Relaxed structures: Fm-3m YH2(110) on I-42d AgInTe2(110)

6 cells of YH2(110) on 2 of AgInTe2(110), with [1-1-1] along [1-10]; the film is strained by +2.2% and −0.2% in the plane and −0.2% along its normal. The learned potential PET-MAD placed the film on the substrate, for up to three pairs of terminations. DFT then relaxed up to 6 Å on each side of the interface, with the rest of the substrate held and the rest of the film rigid, and the same atoms of each slab alone.

The interface (20 Ag, 84 H, 20 In, 40 Te and 42 Y atoms), relaxed in r2SCAN+rVV10:
206
Lattice="5.3875 7.4418 0 -10.2796 7.4418 0 0 0 48" pbc="T T F"
Te -1.247 6.55 6.846
Te -3.693 13.991 6.846
Te -6.416 10.289 7.347
Te 1.418 10.289 7.347
In -1.621 4.16 8.045
In -4.067 11.602 8.045
Ag -6.917 7.601 8.097
Ag 0.917 7.601 8.097
Ag -2.165 7.15 9.367
Ag -4.611 14.591 9.367
Te 0.016 2.611 9.676
In 2.587 3.719 9.669
Te -4.969 6.512 9.679
Te 2.864 6.512 9.679
Te -2.43 10.053 9.676
In 0.141 11.161 9.669
Te -3.843 2.807 11.941
Ag -1.223 3.721 11.921
Te -1.173 6.496 11.901
In -6.363 7.442 11.921
In 1.471 7.442 11.921
Te -6.289 10.248 11.941
Ag -3.669 11.163 11.921
Te -3.619 13.938 11.901
In 0 0 14.218
Te 0.073 2.807 14.198
Ag -5.14 3.721 14.218
Ag 2.694 3.721 14.218
Te -5.089 6.496 14.237
Te 2.744 6.496 14.237
In -2.446 7.442 14.218
Te -2.373 10.248 14.198
In -1.223 3.721 16.515
Te -8.983 6.527 16.534
Te -1.15 6.528 16.534
Ag -6.363 7.442 16.515
Ag 1.471 7.442 16.515
Te -6.312 10.217 16.495
Te 1.521 10.217 16.495
In -3.669 11.163 16.515
Ag 0 0 18.811
Te 0.05 2.775 18.831
In -5.14 3.721 18.811
In 2.694 3.721 18.811
Te -5.066 6.527 18.792
Te 2.767 6.527 18.792
Ag -2.446 7.442 18.811
Te -2.396 10.217 18.831
Te -3.843 2.807 21.128
Ag -1.223 3.721 21.108
Te -1.173 6.496 21.089
In -6.363 7.442 21.108
In 1.471 7.442 21.108
Te -6.289 10.248 21.128
Ag -3.669 11.163 21.108
Te -3.619 13.938 21.089
In 0 0 23.405
Te 0.073 2.807 23.385
Ag -5.14 3.721 23.405
Ag 2.694 3.721 23.405
Te -5.089 6.496 23.425
Te 2.744 6.496 23.425
In -2.446 7.442 23.405
Te -2.373 10.248 23.385
Ag -6.901 7.176 25.439
Te -6.306 9.894 25.41
In -1.425 3.78 25.504
Ag 1.505 7.65 25.619
Te -1.146 6.618 25.795
In -3.706 10.949 25.805
Te -4.038 2.944 25.911
Te -4.082 13.836 25.886
Ag 4.058 7.733 27.105
Te 0.12 2.85 27.677
Te -5.376 6.683 27.69
In -7.286 11.211 27.674
Ag -2.693 7.496 28.086
In -3.349 4.554 28.378
Te -2.528 10.403 28.497
Te 1.998 7.043 28.888
H -1.954 6.958 29.756
H 0.683 10.61 29.947
H -4.607 14.199 30.035
Y -0.702 4.857 30.074
Y -5.981 8.609 30.144
Y -0.583 8.725 30.143
Y -0.89 1.248 30.243
Y -6.121 5.021 30.188
H -7.336 6.85 30.236
Y -6.038 12.39 30.247
H -2.003 3.1 30.263
H -7.213 10.485 30.344
H -4.935 10.554 30.371
H 0.323 3.018 30.49
H -4.9 6.778 30.487
H -0.156 6.818 31.037
H -1.132 10.523 31.308
H 4.019 6.812 31.527
H -2.077 5.008 31.829
H -2.038 8.568 31.826
Y -3.425 3.183 31.92
H -4.771 4.961 31.933
H -7.31 8.627 31.939
H -4.646 8.686 31.894
H 0.631 8.79 31.948
H 3.106 8.75 31.95
Y -3.341 10.525 31.889
H -4.59 12.389 31.926
H -2.077 12.416 31.92
H 0.394 1.204 31.979
H 0.531 4.939 31.963
H 2.973 4.896 31.988
Y -8.632 6.803 31.967
Y -3.434 6.801 31.969
Y 1.806 6.832 32.037
Y 1.725 3.062 32.064
H -4.629 10.519 33.739
H 0.572 10.544 33.744
Y -0.945 1.256 33.83
H -2.184 3.125 33.772
H 0.376 3.067 33.835
Y -0.855 4.933 33.816
Y -6.074 4.98 33.812
H -7.331 6.834 33.785
H -4.719 6.797 33.769
H -2.064 6.843 33.76
H 0.468 6.817 33.776
H 3.121 6.831 33.822
Y -5.982 8.666 33.792
Y -0.766 8.699 33.828
H -7.202 10.538 33.827
H -2.03 10.557 33.752
Y -5.901 12.373 33.824
H -4.594 14.239 33.79
H 0.38 1.248 35.611
Y -3.502 3.098 35.611
Y 1.72 3.098 35.611
H -4.759 4.969 35.611
H -2.162 4.951 35.612
H 0.463 4.969 35.611
H 3.061 4.951 35.612
Y -8.642 6.819 35.611
Y -3.42 6.819 35.611
Y 1.803 6.819 35.611
H -7.301 8.672 35.612
H -4.677 8.69 35.611
H -2.079 8.672 35.612
H 0.546 8.69 35.611
H 3.144 8.672 35.612
Y -3.337 10.54 35.611
H -4.594 12.411 35.611
H -1.996 12.393 35.612
Y -0.931 1.237 37.426
H -2.205 3.111 37.438
H 0.425 3.089 37.439
Y -6.071 4.958 37.426
Y -0.848 4.958 37.426
H -7.345 6.832 37.438
H -4.715 6.81 37.439
H -2.122 6.832 37.438
H 0.508 6.81 37.439
H 3.1 6.832 37.438
Y -5.988 8.679 37.426
Y -0.766 8.679 37.426
H -4.632 10.531 37.439
H 0.59 10.531 37.439
H -7.262 10.553 37.438
H -2.04 10.553 37.438
Y -5.905 12.4 37.426
H -4.549 14.252 37.439
H 0.406 1.25 39.262
Y -3.5 3.094 39.322
Y 1.722 3.095 39.322
H -2.183 4.941 39.264
H 3.039 4.941 39.264
H -4.734 4.971 39.262
H 0.488 4.971 39.262
Y -8.64 6.815 39.322
Y -3.418 6.815 39.322
Y 1.804 6.815 39.322
H -7.323 8.662 39.264
H -4.651 8.692 39.262
H -2.101 8.662 39.264
H 0.571 8.692 39.262
H 3.122 8.662 39.264
Y -3.335 10.536 39.322
H -4.569 12.413 39.262
H -2.018 12.383 39.264
Y -0.927 1.231 40.908
Y -6.067 4.952 40.908
Y -0.845 4.952 40.908
Y -5.985 8.672 40.908
Y -0.762 8.672 40.908
Y -5.902 12.393 40.908
H -2.112 3.116 41.217
H 0.338 3.073 41.214
H -7.252 6.837 41.217
H -4.802 6.794 41.214
H -2.03 6.837 41.217
H 0.421 6.794 41.214
H 3.193 6.837 41.217
H -4.719 10.514 41.214
H 0.503 10.514 41.214
H -7.169 10.558 41.217
H -1.947 10.558 41.217
H -4.636 14.236 41.214

The strained slab of Fm-3m YH2(110) alone (84 H and 42 Y atoms), relaxed in r2SCAN+rVV10:
126
Lattice="5.3875 7.4418 0 -10.2796 7.4418 0 0 0 25.6" pbc="T T F"
H -2.137 3.132 7.235
H 0.349 3.09 7.236
H -4.79 6.811 7.236
H 0.432 6.811 7.236
H -7.277 6.853 7.235
H -2.055 6.853 7.236
H 3.167 6.853 7.236
H -4.708 10.532 7.235
H 0.514 10.532 7.235
H -7.195 10.573 7.236
H -1.972 10.574 7.236
H -4.626 14.253 7.236
Y -0.935 1.251 7.5
Y -6.075 4.972 7.501
Y -0.852 4.972 7.501
Y -5.992 8.693 7.501
Y -0.77 8.693 7.501
Y -5.91 12.413 7.501
H 0.415 1.263 9.143
Y -3.505 3.112 9.111
Y 1.717 3.112 9.111
H -4.725 4.983 9.143
H -2.203 4.962 9.142
H 0.497 4.984 9.143
H 3.019 4.962 9.143
Y -8.645 6.833 9.111
Y -3.423 6.833 9.111
Y 1.8 6.833 9.11
H -7.343 8.683 9.142
H -4.642 8.704 9.143
H -2.121 8.683 9.142
H 0.58 8.704 9.143
H 3.102 8.683 9.142
Y -3.34 10.554 9.111
H -4.56 12.425 9.143
H -2.038 12.404 9.142
Y -0.936 1.252 10.979
H -2.206 3.129 10.978
H 0.417 3.097 10.978
Y -6.076 4.973 10.979
Y -0.853 4.973 10.979
H -4.723 6.818 10.978
H 0.499 6.818 10.978
H -7.345 6.85 10.978
H -2.123 6.85 10.978
H 3.099 6.85 10.978
Y -5.993 8.694 10.979
Y -0.771 8.694 10.979
H -4.641 10.539 10.978
H 0.582 10.539 10.978
H -7.263 10.571 10.978
H -2.041 10.571 10.978
Y -5.911 12.415 10.979
H -4.558 14.26 10.977
H 0.376 1.263 12.801
Y -3.506 3.113 12.801
Y 1.716 3.113 12.801
H -4.763 4.984 12.801
H -2.166 4.966 12.802
H 0.459 4.984 12.801
H 3.057 4.966 12.802
Y -8.646 6.834 12.801
Y -3.424 6.834 12.801
Y 1.798 6.834 12.801
H -7.305 8.687 12.802
H -4.681 8.705 12.801
H -2.083 8.687 12.802
H 0.541 8.705 12.801
H 3.139 8.687 12.802
Y -3.341 10.555 12.801
H -4.598 12.426 12.801
H -2.001 12.408 12.802
Y -0.935 1.252 14.616
H -2.209 3.126 14.628
H 0.421 3.104 14.629
Y -6.075 4.973 14.616
Y -0.852 4.973 14.616
H -7.349 6.847 14.628
H -4.719 6.825 14.629
H -2.127 6.847 14.628
H 0.504 6.825 14.629
H 3.096 6.847 14.628
Y -5.992 8.694 14.616
Y -0.77 8.694 14.616
H -4.636 10.546 14.629
H 0.586 10.546 14.629
H -7.266 10.568 14.628
H -2.044 10.568 14.628
Y -5.91 12.415 14.616
H -4.554 14.267 14.629
H 0.402 1.265 16.452
Y -3.505 3.109 16.512
Y 1.718 3.109 16.512
H -4.738 4.986 16.452
H -2.187 4.956 16.454
H 0.484 4.986 16.452
H 3.035 4.956 16.454
Y -8.644 6.83 16.512
Y -3.422 6.83 16.512
Y 1.8 6.83 16.512
H -7.327 8.677 16.454
H -4.655 8.707 16.452
H -2.105 8.677 16.454
H 0.567 8.707 16.452
H 3.118 8.677 16.454
Y -3.34 10.551 16.512
H -4.573 12.428 16.452
H -2.022 12.398 16.454
Y -0.932 1.246 18.098
Y -6.071 4.966 18.098
Y -0.849 4.966 18.098
Y -5.989 8.687 18.098
Y -0.767 8.687 18.098
Y -5.906 12.408 18.098
H -2.116 3.131 18.407
H 0.334 3.088 18.404
H -4.806 6.809 18.404
H 0.417 6.809 18.404
H -7.256 6.852 18.407
H -2.034 6.852 18.407
H 3.189 6.852 18.407
H -4.723 10.529 18.404
H 0.499 10.529 18.404
H -7.174 10.572 18.407
H -1.951 10.573 18.407
H -4.641 14.25 18.404
